Relaxed structures from a DFT study of Ru substituting for Si at the (110) twin boundary in MnP-type NiSi

They can include metastable forms and reference structures, such as a clean host or a free molecule. Learned potentials proposed many of the starting structures, and made any amorphous part.

A slab (72 Ni, 1 Ru and 71 Si atoms), relaxed in r2SCAN with the first 24 atoms held:
144
Lattice="5.5689 6.1081 0 -5.5689 6.1081 0 0 0 37.12" pbc="T T F"
Si -1.821 2.359 17.306
Si -1.821 8.467 17.306
Ni 0.339 1.717 17.931
Ni -2.386 4.613 17.909
Ni 3.183 4.613 17.909
Ni 0.339 7.825 17.931
Si 1.032 3.9 18.268
Si 1.032 10.008 18.268
Si -3.737 6.305 18.835
Si 1.832 6.305 18.835
Ni -0.304 5.476 19.248
Ni -3.089 8.527 19.225
Ni 2.48 8.527 19.225
Ni -0.304 11.584 19.248
Si -0.96 3.261 19.644
Si -0.96 9.369 19.644
Si -1.754 6.962 20.218
Si 3.815 6.962 20.218
Ni -2.452 4.786 20.535
Ni 3.117 4.786 20.535
Ni 0.395 1.574 20.56
Ni 0.395 7.682 20.56
Si -4.607 5.432 21.175
Si 0.962 5.431 21.175
Si -1.663 5.789 6.585
Ni -0.101 0.371 6.695
Si 0.473 2.485 6.919
Ni -2.533 3.631 6.947
Si 3.272 5.76 6.852
Ni 0.775 6.312 6.97
Ni -1.105 8.013 7.082
Si 1.009 8.703 7.052
Si -4.021 5.151 7.469
Ru 2.087 3.959 7.678
Ni -0.417 4.359 7.994
Ni -3.319 7.31 7.966
Ni -0.548 10.472 8.002
Ni 2.493 7.457 8.257
Si -0.698 6.523 8.695
Si 4.67 6.756 8.705
Si -1.83 3.008 9.02
Si -1.929 8.974 9.003
Ni -2.518 5.269 9.386
Ni 0.381 2.36 9.52
Ni 0.317 8.404 9.485
Ni 3.204 5.337 9.64
Si 1.021 4.611 9.812
Si 0.835 10.645 9.904
Si -3.681 6.987 10.348
Si 1.859 7.001 10.42
Ni 2.441 3.135 10.939
Ni -0.33 6.254 10.893
Ni 5.265 6.278 10.902
Ni 2.411 9.268 10.887
Si -0.95 2.419 11.392
Si -0.953 8.516 11.382
Si -1.888 4.863 11.723
Si 3.726 4.853 11.8
Ni 0.343 4.11 12.19
Ni 0.344 10.219 12.243
Ni -2.434 7.097 12.342
Ni 3.136 7.112 12.351
Si -4.614 6.376 12.785
Si 0.935 6.367 12.797
Si 1.842 2.708 13.175
Si 1.846 8.818 13.168
Ni -0.333 1.979 13.671
Ni -3.11 4.957 13.697
Ni 2.452 4.958 13.711
Ni -0.333 8.086 13.679
Si -0.911 4.235 14.118
Si -0.919 10.343 14.15
Si -1.833 6.654 14.607
Si 3.739 6.655 14.613
Ni -5.212 5.933 15.043
Ni 0.353 5.937 15.047
Ni -2.428 2.813 15.062
Ni -2.433 8.921 15.077
Si 0.942 2.055 15.608
Si 0.946 8.164 15.611
Si -3.67 4.53 15.965
Si 1.891 4.533 15.969
Ni -0.32 3.789 16.37
Ni -0.316 9.898 16.379
Ni -3.124 6.759 16.518
Ni 2.447 6.762 16.523
Si -0.889 6.076 17.002
Si 4.685 6.076 17.004
Si 1.898 3.034 21.467
Si 1.897 9.142 21.467
Ni -0.342 3.723 21.956
Ni -0.342 9.832 21.956
Ni -3.105 6.86 22.112
Ni 2.464 6.86 22.112
Si -0.891 1.494 22.507
Si -0.891 7.603 22.507
Si -1.838 5.129 22.864
Si 3.731 5.129 22.864
Ni -2.435 2.901 23.43
Ni -5.216 5.882 23.407
Ni 0.353 5.883 23.407
Ni -2.435 9.009 23.43
Si 0.954 3.628 23.863
Si 0.954 9.735 23.863
Si -3.718 7.315 24.341
Si 1.851 7.315 24.341
Ni -0.332 1.936 24.758
Ni -3.113 5.062 24.791
Ni 2.456 5.062 24.791
Ni -0.332 8.043 24.758
Si -0.927 5.798 25.323
Si 4.643 5.799 25.324
Si -1.86 3.339 25.685
Si -1.859 9.448 25.684
Ni 0.35 4.076 26.116
Ni 0.35 10.185 26.116
Ni -2.435 7.199 26.23
Ni 3.133 7.199 26.232
Si 0.909 1.817 26.721
Si 0.909 7.925 26.721
Si -3.726 5.487 27.081
Si 1.842 5.487 27.08
Ni 2.44 3.239 27.598
Ni -0.316 6.191 27.61
Ni 5.254 6.192 27.612
Ni 2.44 9.347 27.599
Si -0.97 3.976 27.993
Si -0.97 10.084 27.993
Si -1.795 7.628 28.52
Si 3.775 7.629 28.521
Ni 0.312 2.349 28.909
Ni -2.429 5.445 28.911
Ni 3.139 5.447 28.909
Ni 0.311 8.457 28.91
Si -4.5 6.297 29.512
Si 1.067 6.296 29.51
Si 1.752 3.906 29.874
Si 1.749 10.014 29.875
Ni -0.296 4.685 30.007
Ni -0.298 10.796 30.007
Ni -3.198 7.906 30.16
Ni 2.37 7.906 30.159
Si -1.512 3.048 30.624
Si -1.509 9.154 30.623

A slab (72 Ni, 1 Ru and 71 Si atoms), relaxed in r2SCAN with the first 24 atoms held:
144
Lattice="5.5689 6.1081 0 -5.5689 6.1081 0 0 0 37.12" pbc="T T F"
Si -1.821 2.359 17.306
Si -1.821 8.467 17.306
Ni 0.339 1.717 17.931
Ni -2.386 4.613 17.909
Ni 3.183 4.613 17.909
Ni 0.339 7.825 17.931
Si 1.032 3.9 18.268
Si 1.032 10.008 18.268
Si -3.737 6.305 18.835
Si 1.832 6.305 18.835
Ni -0.304 5.476 19.248
Ni -3.089 8.527 19.225
Ni 2.48 8.527 19.225
Ni -0.304 11.584 19.248
Si -0.96 3.261 19.644
Si -0.96 9.369 19.644
Si -1.754 6.962 20.218
Si 3.815 6.962 20.218
Ni -2.452 4.786 20.535
Ni 3.117 4.786 20.535
Ni 0.395 1.574 20.56
Ni 0.395 7.682 20.56
Si -4.607 5.432 21.175
Si 0.962 5.431 21.175
Si -1.678 5.716 6.491
Si 3.891 5.715 6.491
Ni 0.267 0.666 6.888
Ni -2.466 3.628 6.943
Ni 3.103 3.628 6.943
Ni 0.267 6.774 6.889
Si 0.972 2.783 7.089
Si 0.972 8.892 7.089
Si -3.855 5.219 7.543
Si 1.714 5.219 7.543
Ni -3.097 7.356 8.02
Ni 2.472 7.356 8.021
Ni -0.347 4.449 8.072
Ni -0.347 10.557 8.071
Si -0.966 6.74 8.692
Si 4.603 6.74 8.692
Si -1.859 2.969 8.978
Si -1.859 9.077 8.978
Ni 0.361 2.3 9.463
Ni -2.452 5.244 9.476
Ni 3.117 5.244 9.476
Ni 0.361 8.409 9.464
Si 0.935 4.536 9.973
Si 0.935 10.644 9.973
Si -3.68 6.993 10.336
Si 1.888 6.993 10.336
Ni 2.45 3.13 10.918
Ni -0.332 6.241 10.873
Ni 5.237 6.241 10.873
Ni 2.45 9.238 10.918
Si -0.926 2.394 11.379
Si -0.926 8.502 11.379
Si -1.857 4.844 11.763
Si 3.712 4.844 11.763
Ni 0.348 4.104 12.251
Ni -2.438 7.095 12.316
Ni 3.131 7.095 12.316
Ni 0.348 10.212 12.251
Si -4.626 6.37 12.77
Si 0.942 6.37 12.77
Si 1.857 2.697 13.176
Si 1.857 8.806 13.176
Ni -0.328 1.974 13.664
Ni -3.115 4.958 13.698
Ni 2.454 4.958 13.698
Ni -0.329 8.082 13.665
Si -0.923 4.232 14.151
Si -0.923 10.34 14.151
Si -1.835 6.657 14.597
Si 3.734 6.657 14.596
Ni -5.215 5.937 15.037
Ni 0.354 5.936 15.037
Ni -2.43 2.811 15.074
Ni -2.43 8.919 15.074
Si 0.942 2.056 15.608
Si 0.942 8.164 15.608
Si -3.678 4.532 15.966
Si 1.892 4.533 15.966
Ni -0.319 3.791 16.38
Ni -0.319 9.899 16.379
Ni -3.121 6.759 16.514
Ni 2.447 6.759 16.513
Si -0.886 6.076 17
Si 4.683 6.076 17
Si 1.896 3.036 21.472
Si 1.899 9.142 21.468
Ni -0.344 3.721 21.963
Ni -0.339 9.829 21.952
Ni -3.107 6.865 22.113
Ni 2.466 6.858 22.105
Si -0.885 1.497 22.517
Si -0.9 7.6 22.501
Si -1.851 5.126 22.872
Si 3.741 5.13 22.855
Ni -2.434 2.896 23.434
Ni -5.202 5.897 23.407
Ni 0.34 5.87 23.404
Ni -2.436 9.015 23.433
Si 0.954 3.619 23.871
Si 0.957 9.743 23.858
Si 1.84 7.309 24.312
Si -3.69 7.318 24.373
Ni -0.347 8.055 24.735
Ni -0.319 1.938 24.79
Ni -3.119 5.065 24.811
Ni 2.456 5.058 24.776
Si -0.95 5.822 25.322
Si 4.644 5.78 25.292
Si -1.869 3.341 25.688
Si -1.877 9.44 25.715
Ni 0.324 4.095 26.118
Ni 0.368 10.193 26.11
Ni 3.131 7.182 26.197
Ni -2.429 7.206 26.302
Si 0.927 7.89 26.627
Si 0.959 1.867 26.754
Si -3.735 5.506 27.145
Si 1.842 5.456 27.058
Ni 5.249 6.247 27.534
Ni -0.357 6.158 27.596
Ni 2.429 9.36 27.57
Ni 2.482 3.239 27.683
Si -1.003 3.98 28.042
Si -0.906 10.152 27.962
Si 3.736 7.697 28.425
Si -1.732 7.62 28.701
Ni 0.397 8.332 28.72
Ni 3.148 5.502 28.864
Ni 0.357 2.382 28.953
Ni -2.555 5.365 29.057
Si 1.075 6.26 29.44
Si -4.577 6.212 29.602
Si 1.859 3.929 30.017
Ni -0.288 4.665 30.035
Si 1.31 9.903 30.019
Ru -1.262 9.676 30.135
Ni -3.203 7.842 30.244
Ni 2.329 7.931 30.157
Ni 4.597 6.841 30.321
Si -1.452 2.96 30.695

A slab (72 Ni, 1 Ru and 71 Si atoms), relaxed in r2SCAN with the first 24 atoms held:
144
Lattice="5.5689 6.1081 0 -5.5689 6.1081 0 0 0 37.12" pbc="T T F"
Si -1.821 2.359 17.306
Si -1.821 8.467 17.306
Ni 0.339 1.717 17.931
Ni -2.386 4.613 17.909
Ni 3.183 4.613 17.909
Ni 0.339 7.825 17.931
Si 1.032 3.9 18.268
Si 1.032 10.008 18.268
Si -3.737 6.305 18.835
Si 1.832 6.305 18.835
Ni -0.304 5.476 19.248
Ni -3.089 8.527 19.225
Ni 2.48 8.527 19.225
Ni -0.304 11.584 19.248
Si -0.96 3.261 19.644
Si -0.96 9.369 19.644
Si -1.754 6.962 20.218
Si 3.815 6.962 20.218
Ni -2.452 4.786 20.535
Ni 3.117 4.786 20.535
Ni 0.395 1.574 20.56
Ni 0.395 7.682 20.56
Si -4.607 5.432 21.175
Si 0.962 5.431 21.175
Si -1.703 5.749 6.586
Ni 0.351 0.823 6.95
Ni 0.295 6.776 6.894
Ni 3.199 3.628 6.983
Ni -2.519 3.664 6.981
Si 1.119 2.891 7.127
Si 0.867 8.954 7.132
Si -3.911 5.259 7.545
Si 1.865 5.302 7.502
Ni -0.292 4.473 8.044
Ni -3.036 7.367 8.06
Ni 2.375 7.482 8.157
Ni -0.363 10.651 8.192
Si 4.501 6.738 8.558
Si -0.904 6.777 8.72
Si -1.816 3.007 8.973
Si -1.852 9.127 9.036
Ni 0.361 2.303 9.416
Ni -2.429 5.263 9.465
Ni 3.094 5.287 9.528
Ni 0.347 8.472 9.551
Si 0.932 4.555 9.956
Si 0.983 10.678 9.995
Si -3.675 7.018 10.333
Si 1.853 7.006 10.383
Ni 5.237 6.252 10.814
Ni 2.434 3.155 10.943
Ni -0.336 6.258 10.895
Ni 2.474 9.248 10.916
Si -0.901 2.388 11.358
Si -0.956 8.515 11.419
Si -1.848 4.85 11.758
Si 3.725 4.862 11.775
Ni 0.346 4.107 12.245
Ni 0.355 10.212 12.247
Ni -2.45 7.098 12.329
Ni 3.143 7.103 12.307
Si -4.644 6.366 12.746
Si 0.944 6.375 12.786
Si 1.846 2.7 13.184
Si 1.863 8.803 13.177
Ni -0.33 1.974 13.659
Ni -3.118 4.958 13.685
Ni 2.454 4.96 13.702
Ni -0.329 8.086 13.684
Si -0.923 4.235 14.146
Si -0.925 10.342 14.149
Si -1.839 6.652 14.601
Si 3.733 6.662 14.592
Ni -5.217 5.936 15.03
Ni 0.352 5.937 15.044
Ni -2.428 2.815 15.078
Ni -2.433 8.917 15.076
Si 0.938 2.055 15.606
Si 0.948 8.164 15.616
Si -3.677 4.537 15.962
Si 1.891 4.531 15.967
Ni -0.32 3.792 16.381
Ni -0.318 9.899 16.376
Ni -3.126 6.761 16.517
Ni 2.45 6.757 16.514
Si -0.89 6.079 17.001
Si 4.686 6.075 16.997
Si 1.897 3.036 21.468
Si 1.897 9.143 21.47
Ni -0.341 3.721 21.96
Ni -0.339 9.83 21.963
Ni -3.103 6.857 22.102
Ni 2.464 6.859 22.11
Si -0.893 1.489 22.507
Si -0.888 7.601 22.511
Si -1.844 5.125 22.874
Si 3.723 5.124 22.869
Ni -2.432 2.903 23.429
Ni -5.219 5.876 23.414
Ni 0.358 5.88 23.404
Ni -2.431 9.005 23.426
Si 0.953 3.623 23.872
Si 0.963 9.731 23.871
Si -3.712 7.306 24.324
Si 1.857 7.309 24.344
Ni -0.343 1.927 24.752
Ni -3.107 5.05 24.825
Ni 2.456 5.049 24.81
Ni -0.321 8.036 24.767
Si -0.921 5.766 25.299
Si 4.64 5.791 25.328
Si -1.874 3.32 25.71
Si -1.838 9.441 25.676
Ni 0.343 4.044 26.13
Ni 0.38 10.18 26.125
Ni -2.421 7.172 26.217
Ni 3.102 7.174 26.249
Si 0.952 1.767 26.669
Si 0.895 7.922 26.764
Si 1.817 5.469 27.108
Si -3.673 5.483 27.194
Ni 5.261 6.15 27.533
Ni 2.454 3.214 27.565
Ni -0.323 6.18 27.562
Ni 2.435 9.32 27.642
Si -0.897 10.065 28.041
Si -0.928 3.944 28.061
Si -1.797 7.66 28.417
Si 3.754 7.544 28.485
Ni 0.353 2.215 28.804
Ni 3.034 5.254 28.973
Ni -2.255 5.536 29.06
Ni 0.27 8.318 29.095
Ni 1.033 10.721 29.245
Si 0.857 6.041 29.621
Si 1.816 3.552 29.933
Si -2.784 3.513 30.035
Ni -0.381 4.221 30.244
Ru 4.942 6.282 30.227
Si -3.939 6.727 30.159
Ni 2.518 7.433 30.288
Ni -2.185 8.122 30.517
Si -0.989 10.075 30.556
Si -0.964 2.238 31.109

A slab (72 Ni and 72 Si atoms), relaxed in r2SCAN with the first 24 atoms held:
144
Lattice="5.5689 6.1081 0 -5.5689 6.1081 0 0 0 37.12" pbc="T T F"
Si -1.821 2.359 17.306
Si -1.821 8.467 17.306
Ni 0.339 1.717 17.931
Ni -2.386 4.613 17.909
Ni 3.183 4.613 17.909
Ni 0.339 7.825 17.931
Si 1.032 3.9 18.268
Si 1.032 10.008 18.268
Si -3.737 6.305 18.835
Si 1.832 6.305 18.835
Ni -0.304 5.476 19.248
Ni -3.089 8.527 19.225
Ni 2.48 8.527 19.225
Ni -0.304 11.584 19.248
Si -0.96 3.261 19.644
Si -0.96 9.369 19.644
Si -1.754 6.962 20.218
Si 3.815 6.962 20.218
Ni -2.452 4.786 20.535
Ni 3.117 4.786 20.535
Ni 0.395 1.574 20.56
Ni 0.395 7.682 20.56
Si -4.607 5.432 21.175
Si 0.962 5.431 21.175
Si -1.703 5.748 6.587
Ni 0.351 0.822 6.949
Ni 0.295 6.775 6.894
Ni 3.199 3.628 6.983
Ni -2.519 3.663 6.981
Si 1.119 2.89 7.128
Si 0.867 8.954 7.132
Si -3.911 5.258 7.545
Si 1.864 5.302 7.502
Ni -0.292 4.472 8.044
Ni -3.037 7.366 8.06
Ni 2.375 7.482 8.156
Ni -0.363 10.65 8.192
Si 4.501 6.738 8.558
Si -0.905 6.776 8.72
Si -1.817 3.006 8.974
Si -1.852 9.126 9.036
Ni 0.36 2.302 9.417
Ni -2.43 5.263 9.465
Ni 3.094 5.286 9.528
Ni 0.347 8.471 9.55
Si 0.932 4.554 9.956
Si 0.983 10.677 9.995
Si -3.676 7.017 10.333
Si 1.852 7.006 10.383
Ni 5.237 6.251 10.813
Ni 2.434 3.155 10.943
Ni -0.336 6.257 10.896
Ni 2.473 9.247 10.916
Si -0.901 2.387 11.358
Si -0.956 8.514 11.418
Si -1.848 4.849 11.758
Si 3.725 4.861 11.775
Ni 0.346 4.106 12.245
Ni 0.355 10.212 12.248
Ni -2.45 7.097 12.328
Ni 3.143 7.102 12.306
Si -4.644 6.366 12.746
Si 0.944 6.374 12.786
Si 1.846 2.7 13.184
Si 1.863 8.803 13.177
Ni -0.33 1.974 13.66
Ni -3.118 4.957 13.685
Ni 2.454 4.96 13.702
Ni -0.329 8.085 13.683
Si -0.923 4.234 14.146
Si -0.925 10.341 14.149
Si -1.839 6.652 14.601
Si 3.733 6.662 14.591
Ni -5.217 5.936 15.029
Ni 0.352 5.937 15.044
Ni -2.428 2.815 15.078
Ni -2.433 8.917 15.076
Si 0.939 2.055 15.606
Si 0.947 8.164 15.615
Si -3.677 4.537 15.962
Si 1.89 4.531 15.967
Ni -0.319 3.791 16.381
Ni -0.318 9.899 16.377
Ni -3.126 6.76 16.517
Ni 2.45 6.757 16.514
Si -0.89 6.078 17.002
Si 4.686 6.075 16.997
Si 1.902 3.034 21.475
Si 1.89 9.149 21.464
Ni -0.34 3.723 21.959
Ni -0.343 9.834 21.962
Ni -3.106 6.865 22.116
Ni 2.463 6.861 22.097
Si -0.89 1.494 22.505
Si -0.902 7.613 22.511
Si -1.85 5.127 22.866
Si 3.731 5.133 22.862
Ni -2.436 2.905 23.414
Ni -5.207 5.891 23.407
Ni 0.346 5.888 23.395
Ni -2.432 9.016 23.455
Si 0.966 3.633 23.861
Si 0.948 9.743 23.877
Si 1.829 7.326 24.306
Si -3.698 7.31 24.362
Ni -0.314 1.941 24.751
Ni -3.116 5.058 24.819
Ni 2.462 5.063 24.792
Ni -0.346 8.053 24.771
Si -0.924 5.795 25.303
Si 4.64 5.788 25.294
Si -1.819 3.355 25.646
Si -1.875 9.445 25.755
Ni 0.378 4.087 26.118
Ni 0.331 10.186 26.149
Ni 3.127 7.204 26.154
Ni -2.429 7.174 26.274
Si 0.932 7.941 26.706
Si 0.916 1.839 26.752
Si -3.822 5.546 27.148
Si 1.893 5.485 27.091
Ni 5.181 6.217 27.546
Ni 2.437 9.422 27.505
Ni -0.255 6.173 27.556
Ni 2.441 3.226 27.704
Si -0.916 3.954 28.031
Si -0.881 10.172 28.129
Si 3.683 7.708 28.313
Si -1.602 7.678 28.425
Ni -2.35 5.544 28.799
Ni 0.269 2.214 28.997
Ni 3.116 5.464 29.016
Ni 0.456 8.512 28.97
Si 0.948 6.266 29.581
Ni -4.567 5.856 29.723
Si -3.338 3.806 29.859
Si 1.655 3.865 29.956
Ni -1.832 9.247 30.037
Ni -0.389 4.584 30.122
Si -3.297 7.574 30.081
Ni 2.527 7.692 30.193
Si 4.619 6.682 30.385
Si -0.071 10.289 30.72
Si -1.301 2.833 31.092

A slab (72 Ni, 1 Ru and 71 Si atoms), relaxed in r2SCAN with the first 24 atoms held:
144
Lattice="5.5689 6.1081 0 -5.5689 6.1081 0 0 0 37.12" pbc="T T F"
Si -1.821 2.359 17.306
Si -1.821 8.467 17.306
Ni 0.339 1.717 17.931
Ni -2.386 4.613 17.909
Ni 3.183 4.613 17.909
Ni 0.339 7.825 17.931
Si 1.032 3.9 18.268
Si 1.032 10.008 18.268
Si -3.737 6.305 18.835
Si 1.832 6.305 18.835
Ni -0.304 5.476 19.248
Ni -3.089 8.527 19.225
Ni 2.48 8.527 19.225
Ni -0.304 11.584 19.248
Si -0.96 3.261 19.644
Si -0.96 9.369 19.644
Si -1.754 6.962 20.218
Si 3.815 6.962 20.218
Ni -2.452 4.786 20.535
Ni 3.117 4.786 20.535
Ni 0.395 1.574 20.56
Ni 0.395 7.682 20.56
Si -4.607 5.432 21.175
Si 0.962 5.431 21.175
Si -1.677 5.713 6.49
Si 3.892 5.713 6.489
Ni 0.269 0.664 6.887
Ni -2.465 3.626 6.941
Ni 3.104 3.625 6.941
Ni 0.269 6.772 6.886
Si 0.974 2.781 7.087
Si 0.973 8.889 7.087
Si -3.853 5.217 7.541
Si 1.716 5.217 7.541
Ni -3.095 7.354 8.019
Ni 2.473 7.354 8.019
Ni -0.345 4.446 8.069
Ni -0.345 10.554 8.07
Si -0.965 6.738 8.69
Si 4.604 6.738 8.69
Si -1.858 2.967 8.977
Si -1.858 9.075 8.977
Ni 0.362 2.299 9.462
Ni -2.451 5.242 9.474
Ni 3.118 5.242 9.474
Ni 0.362 8.407 9.462
Si 0.936 4.534 9.972
Si 0.936 10.642 9.972
Si -3.679 6.991 10.335
Si 1.89 6.992 10.335
Ni 2.451 3.128 10.916
Ni -0.331 6.24 10.871
Ni 5.238 6.239 10.871
Ni 2.451 9.236 10.917
Si -0.925 2.393 11.377
Si -0.925 8.501 11.377
Si -1.856 4.843 11.761
Si 3.712 4.843 11.762
Ni 0.349 4.103 12.249
Ni -2.437 7.093 12.315
Ni 3.132 7.094 12.315
Ni 0.349 10.211 12.25
Si -4.626 6.369 12.769
Si 0.943 6.368 12.769
Si 1.857 2.696 13.175
Si 1.857 8.804 13.175
Ni -0.328 1.974 13.664
Ni -3.114 4.957 13.697
Ni 2.454 4.957 13.697
Ni -0.328 8.081 13.663
Si -0.922 4.232 14.149
Si -0.922 10.339 14.151
Si -1.834 6.656 14.596
Si 3.735 6.657 14.596
Ni -5.215 5.936 15.035
Ni 0.354 5.937 15.036
Ni -2.43 2.81 15.073
Ni -2.43 8.918 15.073
Si 0.942 2.055 15.608
Si 0.942 8.164 15.607
Si -3.677 4.532 15.965
Si 1.891 4.532 15.966
Ni -0.319 3.791 16.378
Ni -0.318 9.899 16.38
Ni -3.121 6.758 16.512
Ni 2.448 6.759 16.512
Si -0.886 6.076 16.999
Si 4.683 6.076 16.998
Si 1.898 3.037 21.476
Si 1.895 9.146 21.474
Ni -0.34 3.723 21.958
Ni -0.341 9.837 21.976
Ni -3.109 6.861 22.108
Ni 2.462 6.864 22.098
Si -0.896 1.492 22.507
Si -0.896 7.602 22.504
Si -1.844 5.126 22.863
Si 3.711 5.129 22.889
Ni -2.43 2.902 23.435
Ni -5.224 5.878 23.41
Ni 0.355 5.88 23.397
Ni -2.431 9.012 23.442
Si 0.964 3.63 23.871
Si 0.962 9.74 23.88
Si -3.737 7.316 24.328
Si 1.851 7.308 24.315
Ni -0.335 8.054 24.746
Ni -0.334 1.926 24.754
Ni -3.107 5.058 24.8
Ni 2.461 5.057 24.848
Si -0.934 5.789 25.284
Si 4.675 5.797 25.36
Si -1.825 3.353 25.705
Si -1.831 9.476 25.698
Ni 0.362 4.073 26.113
Ni -2.462 7.212 26.189
Ni 3.13 7.182 26.199
Ni 0.391 10.208 26.171
Si 0.908 1.818 26.749
Si 0.935 7.937 26.681
Si -3.601 5.464 27.167
Si 1.77 5.533 27.267
Ni -0.406 6.26 27.453
Ni 2.419 3.29 27.577
Ni 2.487 9.336 27.604
Ni 5.319 6.199 27.701
Si -0.82 3.812 28.07
Si -0.932 10.049 28.053
Si 3.5 7.457 28.389
Si -1.866 7.689 28.387
Ni 0.307 8.389 28.84
Ni 0.556 2.141 29.12
Ni -2.218 5.299 29.077
Ni 3.216 5.293 29.086
Ru 0.718 4.894 29.424
Si -4.311 6.085 29.612
Ni -1.657 2.846 29.991
Si 1.796 9.641 30.031
Ni 2.034 7.251 30.116
Ni -0.234 10.676 30.127
Si 2.331 3.416 30.171
Si -0.477 6.689 30.242
Ni -2.667 7.412 30.396
Si 4.471 6.726 30.493

A slab (72 Ni and 72 Si atoms), relaxed in r2SCAN with the first 24 atoms held:
144
Lattice="5.5689 6.1081 0 -5.5689 6.1081 0 0 0 37.12" pbc="T T F"
Si -1.821 2.359 17.306
Si -1.821 8.467 17.306
Ni 0.339 1.717 17.931
Ni -2.386 4.613 17.909
Ni 3.183 4.613 17.909
Ni 0.339 7.825 17.931
Si 1.032 3.9 18.268
Si 1.032 10.008 18.268
Si -3.737 6.305 18.835
Si 1.832 6.305 18.835
Ni -0.304 5.476 19.248
Ni -3.089 8.527 19.225
Ni 2.48 8.527 19.225
Ni -0.304 11.584 19.248
Si -0.96 3.261 19.644
Si -0.96 9.369 19.644
Si -1.754 6.962 20.218
Si 3.815 6.962 20.218
Ni -2.452 4.786 20.535
Ni 3.117 4.786 20.535
Ni 0.395 1.574 20.56
Ni 0.395 7.682 20.56
Si -4.607 5.432 21.175
Si 0.962 5.431 21.175
Si -1.678 5.713 6.491
Si 3.891 5.713 6.491
Ni 0.268 0.663 6.888
Ni -2.466 3.625 6.943
Ni 3.103 3.625 6.942
Ni 0.268 6.771 6.888
Si 0.973 2.78 7.088
Si 0.973 8.889 7.088
Si -3.854 5.216 7.542
Si 1.715 5.216 7.542
Ni -3.096 7.353 8.019
Ni 2.473 7.353 8.02
Ni -0.346 4.446 8.071
Ni -0.346 10.554 8.07
Si -0.966 6.737 8.691
Si 4.603 6.737 8.691
Si -1.859 2.966 8.978
Si -1.859 9.074 8.978
Ni 0.362 2.298 9.463
Ni -2.452 5.241 9.475
Ni 3.117 5.241 9.475
Ni 0.361 8.406 9.463
Si 0.935 4.533 9.973
Si 0.935 10.641 9.973
Si -3.68 6.991 10.335
Si 1.889 6.991 10.335
Ni 2.45 3.127 10.918
Ni -0.332 6.239 10.872
Ni 5.237 6.239 10.872
Ni 2.45 9.235 10.918
Si -0.925 2.392 11.378
Si -0.926 8.5 11.378
Si -1.857 4.842 11.762
Si 3.712 4.842 11.762
Ni 0.348 4.102 12.251
Ni -2.438 7.093 12.316
Ni 3.132 7.093 12.316
Ni 0.348 10.21 12.25
Si -4.627 6.368 12.77
Si 0.942 6.368 12.77
Si 1.857 2.696 13.176
Si 1.857 8.804 13.176
Ni -0.329 1.973 13.664
Ni -3.115 4.957 13.697
Ni 2.454 4.957 13.697
Ni -0.328 8.081 13.664
Si -0.923 4.231 14.151
Si -0.923 10.339 14.15
Si -1.835 6.656 14.596
Si 3.734 6.656 14.597
Ni -5.215 5.936 15.036
Ni 0.354 5.935 15.036
Ni -2.43 2.81 15.075
Ni -2.43 8.918 15.074
Si 0.942 2.056 15.608
Si 0.942 8.163 15.608
Si -3.677 4.532 15.965
Si 1.892 4.532 15.965
Ni -0.319 3.791 16.379
Ni -0.319 9.899 16.38
Ni -3.122 6.759 16.513
Ni 2.447 6.758 16.513
Si -0.886 6.076 16.999
Si 4.683 6.076 16.999
Si 1.892 3.036 21.466
Si 1.902 9.142 21.474
Ni -0.346 3.73 21.96
Ni -0.335 9.832 21.958
Ni -3.11 6.864 22.113
Ni 2.464 6.861 22.106
Si -0.889 1.502 22.512
Si -0.9 7.603 22.499
Si -1.85 5.132 22.873
Si 3.743 5.136 22.851
Ni -5.212 5.89 23.411
Ni 0.343 5.882 23.403
Ni -2.434 9.02 23.424
Ni -2.427 2.909 23.451
Si 0.952 3.63 23.865
Si 0.962 9.748 23.87
Si -3.733 7.331 24.338
Si 1.828 7.326 24.302
Ni -0.334 8.048 24.738
Ni -0.326 1.94 24.773
Ni -3.113 5.072 24.815
Ni 2.466 5.075 24.768
Si -0.918 5.81 25.342
Si 4.675 5.8 25.337
Si -1.82 3.387 25.709
Si -1.839 9.47 25.656
Ni 0.358 4.076 26.124
Ni 3.156 7.233 26.142
Ni 0.369 10.197 26.139
Ni -2.454 7.199 26.197
Si 0.919 7.902 26.697
Si 0.883 1.854 26.816
Si 1.871 5.508 27.043
Si -3.719 5.523 27.165
Ni 2.46 3.275 27.555
Ni 2.448 9.391 27.581
Ni -0.285 6.109 27.698
Ni 5.216 6.263 27.711
Si -0.942 10.07 28.003
Si -0.859 3.877 28.125
Si 3.282 7.46 28.375
Si -1.876 7.618 28.367
Ni 0.289 8.412 28.805
Ni 3.095 5.306 28.986
Ni -2.39 5.295 29.064
Ni 0.634 2.458 29.213
Si 0.919 4.954 29.562
Si -4.475 6.19 29.608
Ni -1.773 2.821 29.938
Si 1.689 9.698 30.022
Si 2.72 3.364 30.081
Ni -0.396 10.734 30.079
Si -0.521 6.736 30.23
Ni 1.897 7.175 30.173
Ni -2.729 7.345 30.383
Si 4.315 6.756 30.505
